Relaxed structures: Pnma ThSe2(101) on P4mm BaTiO3(210)

2 cells of ThSe2(101) on 3 of BaTiO3(210), with [010] along [1-20]; the film is strained by +2.2% and +0.3% in the plane and −1.1% along its normal. The learned potential PET-MAD placed the film on the substrate, for up to three pairs of terminations. DFT then relaxed up to 6 Å on each side of the interface, with the rest of the substrate held and the rest of the film rigid, and the same atoms of each slab alone.

The interface (33 Ba, 99 O, 64 Se, 32 Th and 33 Ti atoms), relaxed in r2SCAN+rVV10:
261
Lattice="0 8.891 0 -12.1137 0 0 0 0 57.6" pbc="T T F"
O -10.15 1.147 6.898
O -6.112 1.147 6.898
O -2.075 1.147 6.898
Ba -8.103 5.435 7.031
Ba -4.065 5.435 7.031
Ba -0.027 5.435 7.031
O -8.145 2.899 7.687
O -4.107 2.899 7.687
O -0.069 2.899 7.687
O -10.139 7.042 7.752
O -6.101 7.042 7.752
O -2.063 7.042 7.752
Ti -10.059 2.573 7.875
Ti -6.021 2.573 7.875
Ti -1.983 2.573 7.875
Ba -12.102 0.02 8.33
Ba -8.064 0.02 8.33
Ba -4.026 0.02 8.33
O -10.158 4.552 8.486
O -6.12 4.552 8.486
O -2.083 4.552 8.486
O -10.14 1.81 9.537
O -6.102 1.81 9.537
O -2.064 1.81 9.537
Ti -10.067 6.312 9.462
O -8.152 6.265 9.493
Ti -6.029 6.312 9.462
O -4.114 6.265 9.493
Ti -1.991 6.312 9.462
O -0.076 6.265 9.493
Ba -12.105 3.605 10.432
Ba -8.067 3.605 10.432
Ba -4.029 3.605 10.432
O -10.159 8.04 10.38
O -6.122 8.04 10.38
O -2.084 8.04 10.38
Ti -9.999 0.859 11.298
O -8.175 0.886 11.26
Ti -5.961 0.859 11.298
O -4.137 0.886 11.26
Ti -1.923 0.859 11.298
O -0.099 0.886 11.26
O -10.143 5.321 11.299
O -6.105 5.321 11.299
O -2.067 5.321 11.299
O -10.139 2.667 12.169
O -6.101 2.667 12.169
O -2.063 2.667 12.169
Ba -12.101 7.113 12.169
Ba -8.063 7.113 12.169
Ba -4.025 7.113 12.169
O -10.139 0 13.058
O -6.101 0 13.058
O -2.063 0 13.058
Ti -10.026 4.446 13.058
O -8.161 4.446 13.058
Ti -5.989 4.446 13.058
O -4.123 4.446 13.058
Ti -1.951 4.446 13.058
O -0.085 4.446 13.058
Ba -12.101 1.778 13.947
Ba -8.063 1.778 13.947
Ba -4.025 1.778 13.947
O -10.139 6.224 13.947
O -6.101 6.224 13.947
O -2.063 6.224 13.947
O -10.139 3.556 14.836
O -6.101 3.556 14.836
O -2.063 3.556 14.836
Ti -10.026 8.002 14.836
O -8.161 8.002 14.836
Ti -5.989 8.002 14.836
O -4.123 8.002 14.836
Ti -1.951 8.002 14.836
O -0.085 8.002 14.836
O -10.139 0.889 15.725
O -6.101 0.889 15.725
O -2.063 0.889 15.725
Ba -12.101 5.335 15.725
Ba -8.063 5.335 15.725
Ba -4.025 5.335 15.725
Ti -10.026 2.667 16.614
O -8.161 2.667 16.614
Ti -5.989 2.667 16.614
O -4.123 2.667 16.614
Ti -1.951 2.667 16.614
O -0.085 2.667 16.614
O -10.139 7.113 16.614
O -6.101 7.113 16.614
O -2.063 7.113 16.614
Ba -12.101 0 17.504
Ba -8.063 0 17.504
Ba -4.025 0 17.504
O -10.139 4.446 17.504
O -6.101 4.446 17.504
O -2.063 4.446 17.504
O -10.139 1.778 18.393
O -6.101 1.778 18.393
O -2.063 1.778 18.393
Ti -10.026 6.224 18.393
O -8.161 6.224 18.393
Ti -5.989 6.224 18.393
O -4.123 6.224 18.393
Ti -1.951 6.224 18.393
O -0.085 6.224 18.393
Ba -12.101 3.556 19.282
Ba -8.063 3.556 19.282
Ba -4.025 3.556 19.282
O -10.139 8.002 19.282
O -6.101 8.002 19.282
O -2.063 8.002 19.282
Ti -10.026 0.889 20.171
O -8.161 0.889 20.171
Ti -5.989 0.889 20.171
O -4.123 0.889 20.171
Ti -1.951 0.889 20.171
O -0.085 0.889 20.171
O -10.139 5.335 20.171
O -6.101 5.335 20.171
O -2.063 5.335 20.171
Ba -12.096 7.123 21.033
Ba -8.042 7.135 21.042
O -10.15 2.706 21.069
O -6.093 2.694 21.093
O -2.064 2.701 21.091
Ba -4.037 7.147 21.122
O -10.165 0.027 21.86
O -6.085 0.005 21.891
O -2.057 0 21.914
Ti -10.026 4.476 21.91
O -8.185 4.437 21.979
Ti -1.956 4.443 21.954
Ti -5.962 4.5 21.958
O -4.122 4.477 21.999
O -0.104 4.476 21.963
Ba -12.087 1.768 22.736
Ba -4.043 1.697 22.75
Ba -8.059 1.792 22.825
O -10.136 6.204 22.858
O -6.151 6.164 22.9
O -2.064 6.283 22.947
O -8.183 8.075 23.493
O -0.009 7.996 23.599
Ti -9.963 8.005 23.716
O -10.18 3.579 23.812
O -2.062 3.68 23.77
O -4.26 7.931 23.85
Ti -1.784 8.004 23.766
O -6.104 3.591 23.878
Ti -6.08 8.039 23.868
O -10.134 0.928 24.436
O -2.012 0.95 24.378
O -6.142 0.952 24.453
Ba -8.102 5.194 24.6
Ba -12.1 5.355 24.613
Ba -4.004 5.471 24.747
Ti -1.976 2.451 25.299
O -3.955 2.655 25.293
Ti -10.308 2.467 25.379
Ti -5.701 2.493 25.385
O -0.159 2.715 25.409
O -9.803 7.272 25.484
O -6.756 7.32 25.534
O -1.585 7.43 25.657
O -8.427 2.661 25.859
Th -8.345 7.869 27.013
Se -5.734 4.343 27.205
Se -10.527 4.571 27.209
Se -5.926 0.894 27.43
Se -2.139 4.921 27.42
Se -10.81 0.927 27.464
Se -2.372 1.216 27.587
Th -0.957 7.645 27.684
Th -8.148 2.964 28.04
Th -0.549 3.059 28.845
Se -7.79 5.748 29.106
Se -8.004 0.45 29.617
Se -10.695 7.336 29.71
Se -3.155 7.484 30.077
Se -10.117 3.072 30.17
Th -5.038 5.224 30.175
Th -5.203 0.758 30.322
Se -3.216 2.973 30.437
Se -0.665 0.832 31.24
Se -0.564 5.066 31.338
Se -6.724 3.16 31.354
Th -9.44 5.43 31.533
Th -9.88 0.696 31.713
Se -6.609 7.295 31.664
Se -4.267 0.756 33.129
Th -1.647 2.923 33.092
Se -4.267 5.201 33.129
Th -1.647 7.369 33.092
Se -10.595 2.975 33.463
Se -10.595 7.421 33.463
Se -7.855 0.755 34.008
Se -7.855 5.201 34.008
Th -5.947 3.004 34.495
Th -5.947 7.449 34.495
Se -0.803 0.721 34.818
Se -0.803 5.167 34.818
Se -3.217 2.973 35.63
Se -3.217 7.419 35.63
Th -10.18 0.681 35.951
Th -10.18 5.126 35.951
Se -8.271 2.935 36.436
Se -8.271 7.38 36.436
Se -5.534 0.721 36.986
Se -5.534 5.166 36.986
Se -11.859 2.937 37.314
Se -11.859 7.383 37.314
Th -2.371 0.77 37.356
Th -2.371 5.215 37.356
Se -9.262 0.756 38.9
Th -6.642 2.923 38.862
Se -9.262 5.201 38.9
Th -6.642 7.369 38.862
Se -3.476 2.975 39.233
Se -3.476 7.421 39.233
Se -0.736 0.755 39.779
Se -0.736 5.201 39.779
Th -10.942 3.004 40.265
Th -10.942 7.449 40.265
Se -5.798 0.721 40.588
Se -5.798 5.167 40.588
Se -8.212 2.973 41.4
Se -8.212 7.419 41.4
Th -3.061 0.681 41.722
Th -3.061 5.126 41.722
Se -1.153 2.935 42.206
Se -1.153 7.38 42.206
Se -10.529 0.721 42.757
Se -10.529 5.166 42.757
Th -7.366 0.77 43.127
Se -4.74 2.937 43.085
Th -7.366 5.215 43.127
Se -4.74 7.383 43.085
Se -2.094 0.723 44.714
Th -11.69 2.943 44.689
Se -2.094 5.168 44.714
Th -11.69 7.389 44.689
Se -8.392 2.963 44.995
Se -8.392 7.409 44.995
Se -5.608 0.725 45.518
Se -5.608 5.171 45.518
Th -3.803 2.951 45.941
Th -3.803 7.396 45.941
Se -10.697 0.724 46.314
Se -10.697 5.17 46.314
Th -7.827 0.701 47.399
Se -1.242 2.962 47.391
Th -7.827 5.146 47.399
Se -1.242 7.407 47.391
Se -5.885 2.942 48.164
Se -5.885 7.388 48.164
Se -9.428 2.925 48.808
Se -9.428 7.37 48.808
Th -11.835 0.769 49.074
Th -11.835 5.215 49.074
Se -0.324 2.984 50.738
Se -0.324 7.43 50.738

The strained slab of Pnma ThSe2(101) alone (64 Se and 32 Th atoms), relaxed in r2SCAN+rVV10:
96
Lattice="0 8.891 0 -12.1137 0 0 0 0 38.4" pbc="T T F"
Se -8.281 0.779 6.629
Se -11.373 5.504 8.22
Th -9.381 7.669 8.334
Se -11.477 0.777 8.466
Th -8.284 2.759 8.601
Se -5.51 2.914 9.04
Se -2.745 5.193 9.012
Se -2.761 0.787 9.078
Se -7.665 5.583 9.549
Th -0.914 3.02 9.826
Th -1.02 7.437 9.821
Se -7.761 0.447 10.138
Se -10.14 3.071 10.829
Se -10.383 7.453 11.023
Th -4.995 0.874 11.139
Th -5.061 5.108 11.051
Se -3.151 3.024 11.697
Se -3.287 7.408 11.655
Se -0.463 0.815 12.221
Se -0.421 5.16 12.213
Se -6.811 3.059 12.518
Th -9.215 5.282 12.52
Se -6.746 7.298 12.537
Th -9.431 0.811 12.623
Se -4.162 0.78 14.125
Th -1.543 2.947 14.087
Se -4.162 5.225 14.125
Th -1.543 7.393 14.087
Se -10.491 2.999 14.459
Se -10.491 7.445 14.459
Se -7.751 0.779 15.004
Se -7.751 5.225 15.004
Th -5.842 3.028 15.49
Th -5.842 7.473 15.49
Se -0.698 0.745 15.814
Se -0.698 5.191 15.814
Se -3.112 2.997 16.625
Se -3.112 7.443 16.625
Th -10.076 0.705 16.947
Th -10.076 5.15 16.947
Se -8.167 2.959 17.432
Se -8.167 7.404 17.432
Se -5.43 0.744 17.982
Se -5.43 5.19 17.982
Se -11.755 2.961 18.31
Se -11.755 7.407 18.31
Th -2.266 0.794 18.352
Th -2.266 5.239 18.352
Se -9.158 0.78 19.895
Th -6.538 2.947 19.858
Se -9.158 5.225 19.895
Th -6.538 7.393 19.858
Se -3.372 2.999 20.229
Se -3.372 7.445 20.229
Se -0.632 0.779 20.774
Se -0.632 5.225 20.774
Th -10.838 3.028 21.261
Th -10.838 7.473 21.261
Se -5.694 0.745 21.584
Se -5.694 5.191 21.584
Se -8.108 2.997 22.396
Se -8.108 7.443 22.396
Th -2.957 0.705 22.717
Th -2.957 5.15 22.717
Se -1.048 2.959 23.202
Se -1.048 7.404 23.202
Se -10.425 0.744 23.753
Se -10.425 5.19 23.753
Th -7.262 0.794 24.122
Se -4.636 2.961 24.08
Th -7.262 5.239 24.122
Se -4.636 7.407 24.08
Se -1.99 0.747 25.71
Th -11.585 2.967 25.685
Se -1.99 5.192 25.71
Th -11.585 7.413 25.685
Se -8.288 2.987 25.991
Se -8.288 7.433 25.991
Se -5.503 0.75 26.514
Se -5.503 5.195 26.514
Th -3.699 2.975 26.937
Th -3.699 7.42 26.937
Se -10.593 0.748 27.31
Se -10.593 5.194 27.31
Th -7.723 0.725 28.395
Se -1.138 2.986 28.387
Th -7.723 5.17 28.395
Se -1.138 7.431 28.387
Se -5.781 2.966 29.16
Se -5.781 7.412 29.16
Se -9.323 2.949 29.804
Se -9.323 7.394 29.804
Th -11.731 0.793 30.07
Th -11.731 5.239 30.07
Se -0.219 3.008 31.734
Se -0.219 7.454 31.734

The interface (33 Ba, 99 O, 64 Se, 32 Th and 33 Ti atoms), relaxed in r2SCAN+rVV10:
261
Lattice="0 8.891 0 -12.1137 0 0 0 0 60.48" pbc="T T F"
O -8.236 2.6 7.446
O -4.198 2.6 7.446
O -0.16 2.6 7.446
Ti -10.056 2.871 7.878
Ti -6.018 2.871 7.878
Ti -1.98 2.871 7.878
O -10.118 7.292 7.889
O -6.081 7.292 7.889
O -2.043 7.292 7.889
Ba -8.084 8.812 8.527
Ba -4.046 8.812 8.527
Ba -0.008 8.812 8.527
O -10.139 4.438 8.625
O -6.101 4.438 8.625
O -2.063 4.438 8.625
O -10.162 1.781 9.28
O -6.124 1.781 9.28
O -2.086 1.781 9.28
Ti -10.031 6.333 9.334
Ti -5.993 6.333 9.334
Ti -1.955 6.333 9.334
O -8.168 6.262 9.56
O -4.13 6.262 9.56
O -0.092 6.262 9.56
O -10.164 8.058 10.437
O -6.126 8.058 10.437
O -2.088 8.058 10.437
Ba -12.109 3.646 10.467
Ba -8.071 3.646 10.467
Ba -4.033 3.646 10.467
O -8.183 0.906 11.23
O -4.145 0.906 11.23
O -0.107 0.906 11.23
Ti -10.019 0.82 11.368
Ti -5.981 0.82 11.368
Ti -1.944 0.82 11.368
O -10.146 5.273 11.381
O -6.108 5.273 11.381
O -2.07 5.273 11.381
Ba -12.102 7.054 12.149
Ba -8.065 7.054 12.149
Ba -4.027 7.054 12.149
O -10.153 2.625 12.153
O -6.115 2.625 12.153
O -2.077 2.625 12.153
O -10.139 0 13.081
O -6.101 0 13.081
O -2.063 0 13.081
Ti -10.026 4.446 13.081
O -8.161 4.446 13.081
Ti -5.989 4.446 13.081
O -4.123 4.446 13.081
Ti -1.951 4.446 13.081
O -0.085 4.446 13.081
Ba -12.101 1.778 13.97
Ba -8.063 1.778 13.97
Ba -4.025 1.778 13.97
O -10.139 6.224 13.97
O -6.101 6.224 13.97
O -2.063 6.224 13.97
O -10.139 3.556 14.859
O -6.101 3.556 14.859
O -2.063 3.556 14.859
Ti -10.026 8.002 14.859
O -8.161 8.002 14.859
Ti -5.989 8.002 14.859
O -4.123 8.002 14.859
Ti -1.951 8.002 14.859
O -0.085 8.002 14.859
O -10.139 0.889 15.748
O -6.101 0.889 15.748
O -2.063 0.889 15.748
Ba -12.101 5.335 15.748
Ba -8.063 5.335 15.748
Ba -4.025 5.335 15.748
Ti -10.026 2.667 16.637
O -8.161 2.667 16.637
Ti -5.989 2.667 16.637
O -4.123 2.667 16.637
Ti -1.951 2.667 16.637
O -0.085 2.667 16.637
O -10.139 7.113 16.637
O -6.101 7.113 16.637
O -2.063 7.113 16.637
Ba -12.101 0 17.526
Ba -8.063 0 17.526
Ba -4.025 0 17.526
O -10.139 4.446 17.526
O -6.101 4.446 17.526
O -2.063 4.446 17.526
O -10.139 1.778 18.416
O -6.101 1.778 18.416
O -2.063 1.778 18.416
Ti -10.026 6.224 18.416
O -8.161 6.224 18.416
Ti -5.989 6.224 18.416
O -4.123 6.224 18.416
Ti -1.951 6.224 18.416
O -0.085 6.224 18.416
Ba -12.101 3.556 19.305
Ba -8.063 3.556 19.305
Ba -4.025 3.556 19.305
O -10.139 8.002 19.305
O -6.101 8.002 19.305
O -2.063 8.002 19.305
Ti -10.026 0.889 20.194
O -8.161 0.889 20.194
Ti -5.989 0.889 20.194
O -4.123 0.889 20.194
Ti -1.951 0.889 20.194
O -0.085 0.889 20.194
O -10.139 5.335 20.194
O -6.101 5.335 20.194
O -2.063 5.335 20.194
O -10.147 2.697 21.106
O -6.106 2.688 21.068
O -2.068 2.689 21.091
Ba -12.105 7.14 21.082
Ba -8.039 7.138 21.1
Ba -4.05 7.138 21.104
O -10.132 0.043 21.933
O -6.109 0.046 21.944
O -2.084 0.035 21.918
Ti -9.996 4.483 21.92
Ti -1.952 4.468 21.93
O -8.178 4.441 22.006
O -4.129 4.437 22.02
O -0.106 4.446 22.018
Ti -5.972 4.491 21.957
Ba -8.065 1.736 22.823
Ba -4.069 1.727 22.814
O -10.133 6.208 22.833
O -2.09 6.187 22.828
Ba -0.008 1.735 22.852
O -6.113 6.169 22.888
O -6.12 3.5 23.73
O -8.115 7.993 23.734
O -4.133 8.002 23.75
O -0.074 7.961 23.692
O -2.048 3.514 23.813
O -10.154 3.574 23.831
Ti -10.003 7.923 23.763
Ti -2.013 7.93 23.753
Ti -6.04 7.956 23.875
O -2.018 0.835 24.671
O -10.091 0.854 24.709
Ba -0.034 5.387 24.671
O -6.112 0.782 24.85
Ba -4.061 5.31 24.866
Ba -8.072 5.343 24.96
Ti -2.198 2.6 25.415
Ti -10.049 2.682 25.399
Ti -6.119 2.753 25.398
O -2.14 7.148 25.368
O -10.06 7.154 25.408
O -4.044 2.491 25.525
O -6.122 7.136 25.5
O -8.137 2.529 25.583
O -12.021 2.405 25.799
Ba -12.088 8.7 26.22
O -6.047 4.175 26.351
Ba -4.023 8.664 26.413
O -1.758 4.069 26.475
Ba -8.156 8.784 26.461
O -10.351 4.111 26.61
Th -0.045 3.619 27.792
Se -2.002 1.374 28.203
Se -0.728 6.426 28.294
Se -10.182 1.45 28.847
Se -9.45 6.961 29.642
Th -0.262 8.658 29.918
Se -6.735 2.525 30.159
Se -6.095 6.97 30.457
Th -8.195 0.228 31.108
Th -8.159 4.882 31.255
Se -1.458 2.246 31.377
Se -1.646 6.747 31.557
Se -11.008 4.566 32.063
Se -10.918 0.1 32.379
Th -4.161 6.896 32.747
Th -3.936 2.392 32.753
Se -5.942 0.308 33.021
Se -5.874 4.551 33.027
Se -8.697 2.4 33.627
Se -8.626 6.778 33.62
Th -11.889 2.415 33.901
Th -11.885 6.68 33.921
Se -2.423 0.204 34.032
Se -2.349 4.566 34.003
Th -7.585 0.114 35.506
Se -4.966 2.391 35.544
Th -7.585 4.559 35.506
Se -4.966 6.837 35.544
Se -10.751 0.165 35.878
Se -10.751 4.611 35.878
Se -1.377 2.391 36.423
Se -1.377 6.836 36.423
Th -3.286 0.194 36.91
Th -3.286 4.639 36.91
Se -8.43 2.357 37.233
Se -8.43 6.802 37.233
Se -6.016 0.163 38.045
Se -6.016 4.609 38.045
Th -11.166 2.316 38.366
Th -11.166 6.762 38.366
Se -0.961 0.125 38.851
Se -0.961 4.57 38.851
Se -3.699 2.356 39.401
Se -3.699 6.802 39.401
Se -9.487 0.128 39.729
Se -9.487 4.573 39.729
Th -6.862 2.405 39.771
Th -6.862 6.851 39.771
Th -2.59 0.114 41.277
Se -12.084 2.391 41.314
Th -2.59 4.559 41.277
Se -12.084 6.837 41.314
Se -5.756 0.165 41.648
Se -5.756 4.611 41.648
Se -8.496 2.391 42.194
Se -8.496 6.836 42.194
Th -10.404 0.194 42.68
Th -10.404 4.639 42.68
Se -3.434 2.357 43.003
Se -3.434 6.802 43.003
Se -1.02 0.163 43.815
Se -1.02 4.609 43.815
Th -6.171 2.316 44.136
Th -6.171 6.762 44.136
Se -8.08 0.125 44.621
Se -8.08 4.57 44.621
Se -10.817 2.356 45.172
Se -10.817 6.802 45.172
Se -4.492 0.128 45.499
Th -1.867 2.405 45.542
Se -4.492 4.573 45.499
Th -1.867 6.851 45.542
Th -9.657 0.134 47.104
Se -7.138 2.358 47.129
Th -9.657 4.579 47.104
Se -7.138 6.804 47.129
Se -0.84 0.153 47.41
Se -0.84 4.599 47.41
Se -3.625 2.361 47.933
Se -3.625 6.807 47.933
Th -5.43 0.141 48.356
Th -5.43 4.586 48.356
Se -10.649 2.36 48.729
Se -10.649 6.805 48.729
Se -7.99 0.152 49.806
Th -1.405 2.337 49.814
Se -7.99 4.597 49.806
Th -1.405 6.782 49.814
Se -3.347 0.132 50.579
Se -3.347 4.578 50.579
Se -11.918 0.115 51.223
Se -11.918 4.561 51.223
Th -9.511 2.405 51.489
Th -9.511 6.85 51.489
Se -8.909 0.175 53.153
Se -8.909 4.62 53.153
